Relaxed structures from a DFT study of the reaction SiH2Cl2(g) + H* → SiHCl2* + H2(g) (exchange with a surface group; the two bonds swap partners) at a surface Ge atom on H-covered Ge(111)

They can include metastable forms and reference structures, such as a clean host or a free molecule. Learned potentials proposed many of the starting structures, and made any amorphous part.

A slab (Cl2Ge72H20Si), relaxed in r2SCAN+rVV10 with the first 27 atoms held:
95
Lattice="12.0007 0 0 -6.0004 10.3929 0 0 0 30" pbc="T T F"
H 0 0 6
H 4 0 6
H 8.001 0 6
H -2 3.464 6
H 2 3.464 6
H 6 3.464 6
H -4 6.929 6
H 0 6.929 6
H 4 6.929 6
Ge 0 0 7.54
Ge 4 0 7.54
Ge 8.001 0 7.54
Ge -2 3.464 7.54
Ge 2 3.464 7.54
Ge 6 3.464 7.54
Ge -4 6.929 7.54
Ge 0 6.929 7.54
Ge 4 6.929 7.54
Ge 0 2.309 8.357
Ge 4 2.309 8.357
Ge 8.001 2.309 8.357
Ge -2 5.774 8.357
Ge 2 5.774 8.357
Ge 6 5.774 8.357
Ge -4 9.238 8.357
Ge 0 9.238 8.357
Ge 4 9.238 8.357
Ge 0.003 2.309 10.796
Ge 4.003 2.308 10.793
Ge 8.003 2.308 10.793
Ge -1.996 5.772 10.796
Ge 2.002 5.772 10.796
Ge 6.003 5.77 10.794
Ge -3.995 9.238 10.794
Ge 0.002 9.237 10.793
Ge 4 9.238 10.794
Ge 2.005 1.154 11.612
Ge 6.005 1.152 11.612
Ge 10.004 1.155 11.612
Ge 0.005 4.617 11.618
Ge 4.003 4.615 11.613
Ge 8.006 4.615 11.613
Ge -1.994 8.081 11.612
Ge 2.001 8.081 11.613
Ge 6.005 8.081 11.599
Ge 6.007 8.08 14.038
Ge 2.008 1.153 14.058
Ge 6.007 1.151 14.058
Ge 10.005 1.154 14.059
Ge 0.008 4.616 14.068
Ge 4.005 4.612 14.059
Ge 8.009 4.612 14.059
Ge -1.99 8.079 14.059
Ge 2.002 8.08 14.059
Ge -1.99 3.461 14.889
Ge 2.008 3.459 14.89
Ge 6.008 3.459 14.877
Ge -3.996 6.926 14.858
Ge 0.007 6.924 14.892
Ge 4.012 6.926 14.856
Ge -5.992 10.384 14.859
Ge -1.992 10.388 14.876
Ge 2.008 10.389 14.877
Ge -1.989 3.459 17.336
Ge 2.012 3.456 17.338
Ge 6.01 3.459 17.318
Ge -4 6.928 17.293
Ge 0.01 6.926 17.341
Ge 4.017 6.927 17.29
Ge -5.991 10.377 17.294
Ge -1.99 10.388 17.317
Ge 2.009 10.387 17.318
Ge 0.012 2.281 18.097
Ge 4.016 2.3 18.11
Ge 8.009 2.302 18.105
Ge -2.009 5.78 18.095
Ge 2.029 5.776 18.09
Ge 6.009 5.771 18.089
Ge -3.992 9.231 18.09
Ge 0.011 9.239 18.11
Ge 4.013 9.228 18.088
H 0.015 2.203 19.637
H 8.005 2.297 19.648
H -2.074 5.816 19.635
H 2.109 5.813 19.626
H 6.01 5.783 19.631
H -3.999 9.223 19.632
H 4.026 9.218 19.63
H 4.028 2.292 19.651
H 0.011 9.254 19.651
H -0.073 4.558 20.304
Si 0.28 4.807 21.709
Cl 0.399 6.826 21.992
Cl 2.079 3.919 22.084
H -0.717 4.263 22.648

A slab (Cl2Ge72H20Si), relaxed in r2SCAN+rVV10 with the first 27 atoms held:
95
Lattice="12.0007 0 0 -6.0004 10.3929 0 0 0 30" pbc="T T F"
H 0 0 6
H 4 0 6
H 8.001 0 6
H -2 3.464 6
H 2 3.464 6
H 6 3.464 6
H -4 6.929 6
H 0 6.929 6
H 4 6.929 6
Ge 0 0 7.54
Ge 4 0 7.54
Ge 8.001 0 7.54
Ge -2 3.464 7.54
Ge 2 3.464 7.54
Ge 6 3.464 7.54
Ge -4 6.929 7.54
Ge 0 6.929 7.54
Ge 4 6.929 7.54
Ge 0 2.309 8.357
Ge 4 2.309 8.357
Ge 8.001 2.309 8.357
Ge -2 5.774 8.357
Ge 2 5.774 8.357
Ge 6 5.774 8.357
Ge -4 9.238 8.357
Ge 0 9.238 8.357
Ge 4 9.238 8.357
Ge 0.002 2.308 10.793
Ge 4.003 2.309 10.796
Ge 8.004 2.308 10.793
Ge -1.997 5.769 10.794
Ge 2.003 5.772 10.796
Ge 6.002 5.772 10.796
Ge -4.001 9.239 10.794
Ge 0.006 9.238 10.794
Ge 4.003 9.238 10.793
Ge 2.003 1.155 11.613
Ge 6.006 1.155 11.612
Ge 10.004 1.153 11.611
Ge 0.006 4.614 11.613
Ge 4.004 4.617 11.619
Ge 8.003 4.615 11.612
Ge -1.997 8.082 11.594
Ge 2.008 8.081 11.612
Ge 6.001 8.081 11.612
Ge -1.995 8.08 14.032
Ge 2.004 1.155 14.059
Ge 6.009 1.154 14.058
Ge 10.007 1.151 14.058
Ge 0.009 4.611 14.059
Ge 4.005 4.616 14.07
Ge 8.006 4.612 14.058
Ge 2.012 8.08 14.059
Ge 6.002 8.08 14.059
Ge 0.002 6.927 14.848
Ge -1.992 3.459 14.876
Ge 2.009 3.46 14.898
Ge 6.007 3.461 14.889
Ge -3.989 6.927 14.854
Ge 4.009 6.923 14.895
Ge -5.993 10.389 14.876
Ge -1.992 10.384 14.853
Ge 2.009 10.389 14.877
Ge -1.989 3.458 17.318
Ge 2.008 3.459 17.349
Ge 6.011 3.459 17.337
Ge -3.98 6.929 17.288
Ge -0.002 6.93 17.279
Ge 4.01 6.924 17.346
Ge -5.992 10.388 17.317
Ge -1.991 10.375 17.286
Ge 2.011 10.386 17.318
Ge 0.005 2.299 18.112
Ge 4.014 2.275 18.095
Ge 8.016 2.301 18.106
Ge -1.987 5.772 18.085
Ge 1.983 5.785 18.091
Ge 6.036 5.78 18.097
Ge -3.986 9.231 18.087
Ge 0.007 9.228 18.085
Ge 4.012 9.238 18.112
H 4.028 2.174 19.634
H 8.023 2.296 19.649
H -1.978 5.789 19.627
H 1.89 5.844 19.627
H 6.126 5.819 19.636
H -3.971 9.223 19.629
H -0.005 9.215 19.626
H -0.009 2.287 19.653
H 4.015 9.252 19.653
H 4.032 4.603 20.036
Si 3.861 4.656 21.494
Cl 2.109 3.72 21.964
Cl 3.793 6.618 22.053
H 4.961 3.993 22.216

A slab (Cl2Ge72H18Si), relaxed in r2SCAN+rVV10 with the first 27 atoms held:
93
Lattice="12.0007 0 0 -6.0004 10.3929 0 0 0 30" pbc="T T F"
H 0 0 6
H 4 0 6
H 8.001 0 6
H -2 3.464 6
H 2 3.464 6
H 6 3.464 6
H -4 6.929 6
H 0 6.929 6
H 4 6.929 6
Ge 0 0 7.54
Ge 4 0 7.54
Ge 8.001 0 7.54
Ge -2 3.464 7.54
Ge 2 3.464 7.54
Ge 6 3.464 7.54
Ge -4 6.929 7.54
Ge 0 6.929 7.54
Ge 4 6.929 7.54
Ge 0 2.309 8.357
Ge 4 2.309 8.357
Ge 8.001 2.309 8.357
Ge -2 5.774 8.357
Ge 2 5.774 8.357
Ge 6 5.774 8.357
Ge -4 9.238 8.357
Ge 0 9.238 8.357
Ge 4 9.238 8.357
Ge 0 2.31 10.793
Ge 4.003 2.31 10.795
Ge 8.003 2.308 10.793
Ge -1.998 5.77 10.793
Ge 2.003 5.772 10.796
Ge 6.003 5.772 10.795
Ge -4 9.236 10.794
Ge 0.004 9.237 10.795
Ge 4.002 9.237 10.795
Ge 2.001 1.155 11.604
Ge 6.006 1.154 11.611
Ge 10.003 1.153 11.612
Ge 0.004 4.617 11.614
Ge 4.005 4.618 11.616
Ge 8.004 4.615 11.612
Ge -1.996 8.078 11.603
Ge 2.005 8.08 11.616
Ge 6.002 8.08 11.613
Ge 2.002 1.152 14.046
Ge -1.994 8.076 14.045
Ge 6.009 1.153 14.056
Ge 10.005 1.152 14.059
Ge 0.007 4.616 14.062
Ge 4.009 4.616 14.065
Ge 8.006 4.613 14.058
Ge 2.009 8.08 14.065
Ge 6.004 8.078 14.06
Ge -1.996 10.386 14.845
Ge -1.992 3.46 14.879
Ge 2.01 3.457 14.874
Ge 6.009 3.459 14.884
Ge -3.991 6.924 14.867
Ge 0.007 6.927 14.875
Ge 4.007 6.923 14.893
Ge -5.993 10.389 14.869
Ge 2.008 10.389 14.883
Ge 2.014 3.447 17.318
Ge -1.99 3.459 17.321
Ge 6.011 3.457 17.328
Ge -3.99 6.925 17.304
Ge 0.003 6.933 17.319
Ge 4.021 6.927 17.343
Ge -5.99 10.386 17.307
Ge -1.997 10.384 17.274
Ge 2.008 10.388 17.327
Ge 0.011 2.298 18.1
Ge 4.016 2.282 18.092
Ge 8.014 2.303 18.108
Ge -1.993 5.769 18.098
Ge 2.007 5.765 18.1
Ge 6.026 5.766 18.112
Ge -3.986 9.234 18.084
Ge -0.006 9.248 18.092
Ge 4.015 9.242 18.112
H 4.019 2.215 19.628
H 0.015 2.288 19.642
H 8.019 2.303 19.65
H -1.998 5.775 19.641
H 6.071 5.782 19.65
H -3.969 9.239 19.626
H -0.061 9.283 19.628
H 4.046 9.261 19.651
Si 1.895 5.683 20.469
H 0.71 4.951 20.971
Cl 3.55 4.74 21.243
Cl 1.807 7.578 21.262
